Relaxed structures: Al0.5625Ga0.4375N/GaN on Al0.25Ga0.75N(10−10)

Each layer is strained to the substrate's lattice, and an alloy is one quasirandom cell.

Bulk Al0.5625Ga0.4375N, strained in its (10-10) plane (9 Al, 7 Ga and 16 N atoms), relaxed in r2SCAN+rVV10:
32
Lattice="10.256 0 0 0 6.324 0 0 -3.162 5.3982" pbc="T T T"
N 0.63 1.584 0.942
Al 3.84 1.584 0.905
N 5.741 1.617 0.89
Al 8.968 1.587 0.899
N 0.694 4.741 0.945
Ga 3.843 4.74 0.912
N 5.804 4.708 0.894
Ga 8.971 4.735 0.904
Al 1.283 0.01 1.793
N 3.199 0.038 1.811
Ga 6.4 0.009 1.795
N 8.356 0.036 1.771
N 3.193 3.123 1.815
N 8.297 3.123 1.771
Al 1.285 3.154 1.795
Al 6.392 3.153 1.799
N 0.666 -0.001 3.571
Al 3.85 -0.002 3.595
N 5.756 -0.002 3.64
Ga 8.962 -0.003 3.608
N 0.657 3.165 3.568
Al 3.859 3.164 3.593
N 5.776 3.164 3.602
Ga 8.951 3.162 3.602
Ga 1.303 -1.581 4.5
N 3.276 -1.583 4.49
Al 6.375 -1.581 4.501
N 8.29 -1.582 4.534
Ga 1.304 1.584 4.492
N 3.265 1.584 4.45
Al 6.376 1.581 4.492
N 8.278 1.579 4.494

A superlattice of the two layers (18 Al, 46 Ga and 64 N atoms), relaxed in r2SCAN:
128
Lattice="10.256 0 0 0 6.324 0 0 0 21.8765" pbc="T T T"
N 0.627 1.585 0.942
Al 3.822 1.585 0.918
N 5.72 1.62 0.925
Al 8.975 1.588 0.894
N 0.691 4.741 0.941
Ga 3.827 4.74 0.917
N 5.786 4.706 0.924
Ga 8.976 4.736 0.892
Al 1.278 0.009 1.791
N 3.19 0.038 1.819
Ga 6.393 0.009 1.805
N 8.349 0.036 1.757
N 3.184 3.125 1.824
N 8.29 3.124 1.758
Al 1.28 3.154 1.794
Al 6.387 3.153 1.812
N 0.648 3.164 3.566
Al 3.852 3.164 3.597
N 5.77 3.164 3.61
Ga 8.942 3.164 3.595
N 0.658 6.322 3.568
Al 3.843 6.322 3.6
N 5.749 6.322 3.648
Ga 8.954 6.321 3.6
Ga 1.294 1.583 4.492
N 3.257 1.583 4.453
Al 6.369 1.581 4.497
N 8.272 1.58 4.49
Ga 1.294 4.741 4.499
N 3.268 4.741 4.49
Al 6.369 4.743 4.505
N 8.284 4.743 4.529
N 5.798 1.547 6.297
N 0.687 1.579 6.343
Ga 3.835 1.579 6.312
Ga 8.963 1.574 6.303
N 0.622 4.746 6.337
Al 3.832 4.746 6.3
Al 8.961 4.749 6.292
N 5.734 4.778 6.29
Al 1.275 3.173 7.19
N 3.191 3.204 7.207
Ga 6.394 3.172 7.197
N 8.35 3.202 7.17
Al 1.277 6.314 7.191
N 3.185 6.281 7.208
Al 6.385 6.313 7.196
N 8.29 6.282 7.167
N 0.658 3.163 8.967
Al 3.844 3.167 8.988
N 5.748 3.163 9.045
Ga 8.958 3.167 9.01
N 0.648 6.322 8.962
Al 3.852 6.318 8.983
N 5.767 6.322 8.995
Ga 8.946 6.318 8.998
N 3.259 1.578 9.842
Ga 1.297 1.578 9.886
Al 6.372 1.576 9.886
N 8.273 1.58 9.899
Ga 1.297 4.745 9.892
N 3.257 4.746 9.856
Al 6.372 4.747 9.892
N 8.27 4.743 9.914
N 0.654 1.58 11.715
Ga 3.852 1.58 11.705
N 5.797 1.578 11.68
Ga 8.961 1.58 11.72
N 0.653 4.743 11.72
Ga 3.852 4.744 11.713
N 5.796 4.746 11.685
Ga 8.961 4.743 11.729
Ga 1.278 0.001 12.649
N 3.222 0.001 12.642
Ga 6.407 0 12.634
Ga 1.279 3.161 12.648
N 3.223 3.16 12.64
Ga 6.406 3.161 12.629
N 8.349 0.001 12.661
N 8.349 3.16 12.659
N 0.658 0 14.488
Ga 3.845 0 14.483
N 5.785 0 14.475
Ga 8.972 0 14.493
N 0.658 3.162 14.487
Ga 3.845 3.162 14.483
N 5.785 3.162 14.472
Ga 8.972 3.162 14.492
Ga 1.281 1.581 15.417
N 3.222 1.581 15.416
Ga 6.407 1.581 15.407
N 8.348 1.581 15.421
Ga 1.281 4.743 15.419
N 3.223 4.743 15.419
Ga 6.407 4.743 15.409
N 8.349 4.743 15.424
N 5.785 1.58 17.248
N 0.658 1.581 17.255
Ga 3.845 1.581 17.256
Ga 8.972 1.581 17.256
N 0.658 4.744 17.258
Ga 3.845 4.743 17.261
N 5.786 4.744 17.251
Ga 8.972 4.743 17.262
Ga 1.281 0.001 18.189
N 3.223 0.003 18.195
Ga 6.407 0.002 18.186
N 8.349 0.003 18.191
Ga 1.281 3.161 18.187
N 3.222 3.159 18.193
Ga 6.407 3.161 18.181
N 8.349 3.159 18.188
N 0.658 0.004 20.029
Ga 3.844 0.009 20.037
N 5.788 0.005 20.03
Ga 8.969 0.008 20.028
N 0.658 3.159 20.027
Ga 3.843 3.154 20.034
N 5.786 3.159 20.018
Ga 8.969 3.154 20.025
N 8.35 4.743 20.937
Ga 1.279 1.582 20.969
N 3.23 1.582 21.004
Ga 6.406 1.587 20.97
N 8.361 1.582 20.992
Ga 1.279 4.743 20.955
N 3.221 4.743 20.951
Ga 6.405 4.739 20.954
